Relaxed surfaces of AlScZr12N16 (P4/mmm)

Miller indices refer to the conventional cell with roughly a = 6.4 Å, c = 9.0 Å. A slab's termination, or an adsorbate's site, needn't be the most stable one. Unless it was free, the lattice is the bulk crystal's, which may come from another functional.

A (001) slab (2 Al, 32 N, 2 Sc and 24 Zr atoms), relaxed in r2SCAN with the first 30 atoms held:
60
Lattice="6.3967 0 0 0 6.3967 0 0 0 31.0021" pbc="T T F"
Zr 3.198 0 12.019
N 1.652 1.652 12.019
N 4.745 1.652 12.019
Zr 0 3.198 12.019
Sc 3.198 3.198 12.019
N 1.652 4.745 12.019
N 4.745 4.745 12.019
N 3.198 3.198 14.214
N 3.198 0 14.289
Zr 1.593 1.593 14.286
Zr 4.803 1.593 14.286
N 0 3.198 14.289
Zr 1.593 4.803 14.286
Zr 4.803 4.803 14.286
N 0 0 14.465
Al 0 0 16.537
Zr 3.198 0 16.537
N 1.478 1.478 16.537
N 4.918 1.478 16.537
Zr 0 3.198 16.537
N 1.478 4.918 16.537
N 4.918 4.918 16.537
N 0 0 18.61
N 3.198 0 18.785
Zr 1.593 1.593 18.789
Zr 4.803 1.593 18.789
N 0 3.198 18.785
Zr 1.593 4.803 18.789
Zr 4.803 4.803 18.789
N 3.198 3.198 18.861
Zr 3.198 0 7.483
Zr 0 3.198 7.483
N 1.437 1.437 7.568
N 4.96 1.437 7.568
N 1.437 4.96 7.568
N 4.96 4.96 7.568
Al 0 0 7.717
N 3.198 0 9.649
N 0 3.198 9.649
N 0 0 9.694
Zr 1.597 1.597 9.738
Zr 4.8 1.597 9.738
Zr 1.597 4.8 9.738
Zr 4.8 4.8 9.738
N 3.198 3.198 9.837
Zr 3.198 0 21.036
Zr 0 3.198 21.036
Sc 3.198 3.198 21.037
N 1.649 1.649 21.107
N 4.747 1.649 21.107
N 1.649 4.747 21.107
N 4.747 4.747 21.107
Zr 1.573 1.573 23.201
Zr 4.824 1.573 23.201
Zr 1.573 4.824 23.201
Zr 4.824 4.824 23.201
N 3.198 0 23.347
N 0 3.198 23.347
N 3.198 3.198 23.343
N 0 0 23.539

A (001) slab (2 Al, 32 N, 2 Sc and 24 Zr atoms), relaxed in r2SCAN with the first 30 atoms held:
60
Lattice="6.3967 0 0 0 6.3967 0 0 0 30.8802" pbc="T T F"
N 0 0 11.897
N 3.198 0 12.072
Zr 1.593 1.593 12.075
Zr 4.803 1.593 12.075
N 0 3.198 12.072
N 3.198 3.198 12.148
Zr 1.593 4.803 12.075
Zr 4.803 4.803 12.075
Zr 3.198 0 14.343
N 1.652 1.652 14.343
N 4.745 1.652 14.343
Zr 0 3.198 14.343
Sc 3.198 3.198 14.343
N 1.652 4.745 14.343
N 4.745 4.745 14.343
N 3.198 3.198 16.537
N 3.198 0 16.613
Zr 1.593 1.593 16.61
Zr 4.803 1.593 16.61
N 0 3.198 16.613
Zr 1.593 4.803 16.61
Zr 4.803 4.803 16.61
N 0 0 16.789
Al 0 0 18.861
Zr 3.198 0 18.861
N 1.478 1.478 18.861
N 4.918 1.478 18.861
Zr 0 3.198 18.861
N 1.478 4.918 18.861
N 4.918 4.918 18.861
N 3.198 3.198 7.396
N 3.198 0 7.539
N 0 3.198 7.539
N 0 0 7.55
Zr 1.614 1.614 7.694
Zr 4.782 1.614 7.694
Zr 1.614 4.782 7.694
Zr 4.782 4.782 7.694
Zr 3.198 0 9.843
N 1.471 1.471 9.777
N 4.926 1.471 9.777
Zr 0 3.198 9.843
N 1.471 4.926 9.777
N 4.926 4.926 9.777
Al 0 0 9.867
N 0 0 20.902
Zr 1.593 1.593 21.118
Zr 4.804 1.593 21.118
Zr 1.593 4.804 21.118
Zr 4.804 4.804 21.118
N 3.198 0 21.202
N 0 3.198 21.202
N 3.198 3.198 21.174
N 1.68 1.68 23.293
N 4.717 1.68 23.293
N 1.68 4.717 23.293
N 4.717 4.717 23.293
Zr 3.198 0 23.35
Zr 0 3.198 23.35
Sc 3.198 3.198 23.355
